Relaxed crystal structures

Si2O3Se (Cm), relaxed in r2SCAN+rVV10:
{"group": "Cm", "cell": {"a": 8.455, "b": 5.227, "c": 5.685, "beta": 120.85}, "sites": [["Si", "2a", 0, 0, 0], ["Si", "2a", 0.2628, 0, 0.7892], ["Se", "2a", 0.271, 0, 0.3999], ["O", "2a", 0.068, 0, 0.7783], ["O", "4b", 0.8769, 0.2493, 0.9577]]}

Si2O3Se (C2), relaxed in r2SCAN+rVV10:
{"group": "C2", "cell": {"a": 8.772, "b": 4.795, "c": 5.481, "beta": 117.69}, "sites": [["Si", "4c", 0.1318, 0, 0.8937], ["O", "2a", 0, 0.1187, 0], ["O", "4c", 0.2485, 0.7563, 0.1057], ["Se", "2b", 0, 0.7541, 0.5]]}

NaSi2N3 (Imm2), relaxed in r2SCAN+rVV10:
{"group": "Imm2", "cell": {"a": 9.437, "b": 2.941, "c": 4.571}, "sites": [["Na", "2a", 0, 0, 0], ["Si", "4c", 0.3305, 0, -0.0072], ["N", "2b", 0, 0.5, 0.5897], ["N", "4c", 0.215, 0, 0.2956]]}

SiH2S (Amm2), relaxed in r2SCAN+rVV10:
{"group": "Amm2", "cell": {"a": 3.309, "b": 7.952, "c": 4.744}, "sites": [["Si", "2a", 0, 0, 0], ["S", "2b", 0.5, 0, 0.2863], ["H", "4d", 0, 0.153, 0.8225]]}

SiSF2 (Amm2), relaxed in r2SCAN+rVV10:
{"group": "Amm2", "cell": {"a": 3.298, "b": 8.482, "c": 5.002}, "sites": [["Si", "2a", 0, 0, 0], ["S", "2b", 0.5, 0, 0.2615], ["F", "4d", 0, 0.1465, 0.8048]]}

SiHSF (Pm), relaxed in r2SCAN+rVV10:
{"group": "Pm", "cell": {"a": 4.762, "b": 3.291, "c": 4.955, "beta": 119.63}, "sites": [["Si", "1a", 0, 0, 0], ["S", "1b", 0.0319, 0.5, 0.2844], ["F", "1a", 0.3038, 0, 0.9461], ["H", "1a", 0.7124, 0, 0.6887]]}

SiHSeF (Pm), relaxed in r2SCAN+rVV10:
{"group": "Pm", "cell": {"a": 4.794, "b": 3.477, "c": 5.104, "beta": 119.69}, "sites": [["Si", "1a", 0, 0, 0], ["Se", "1b", 0.0429, 0.5, 0.3019], ["F", "1a", 0.2959, 0, 0.9381], ["H", "1a", 0.7094, 0, 0.7001]]}

SiOS (C2), relaxed in r2SCAN+rVV10:
{"group": "C2", "cell": {"a": 9.231, "b": 5.051, "c": 5.871, "beta": 118.06}, "sites": [["Si", "4c", 0.1477, 0, -0.0005], ["O", "4c", 0.2797, 0.2089, 0.001], ["S", "4c", 0.0935, 0.0436, 0.3122]]}

SiOS (C2), relaxed in r2SCAN:
{"group": "C2", "cell": {"a": 9.247, "b": 5.109, "c": 6.134, "beta": 116.52}, "sites": [["Si", "4c", 0.1475, 0, -0.0003], ["O", "4c", 0.2728, 0.2187, 0], ["S", "4c", 0.0877, 0.0331, 0.2958]]}

Si2O3 (R32), relaxed in r2SCAN+rVV10:
{"group": "R32", "cell": {"a": 5.004, "c": 10.401}, "sites": [["Si", "6c", 0, 0, 0.1119], ["O", "9e", 0.4034, 0, 0.5]]}
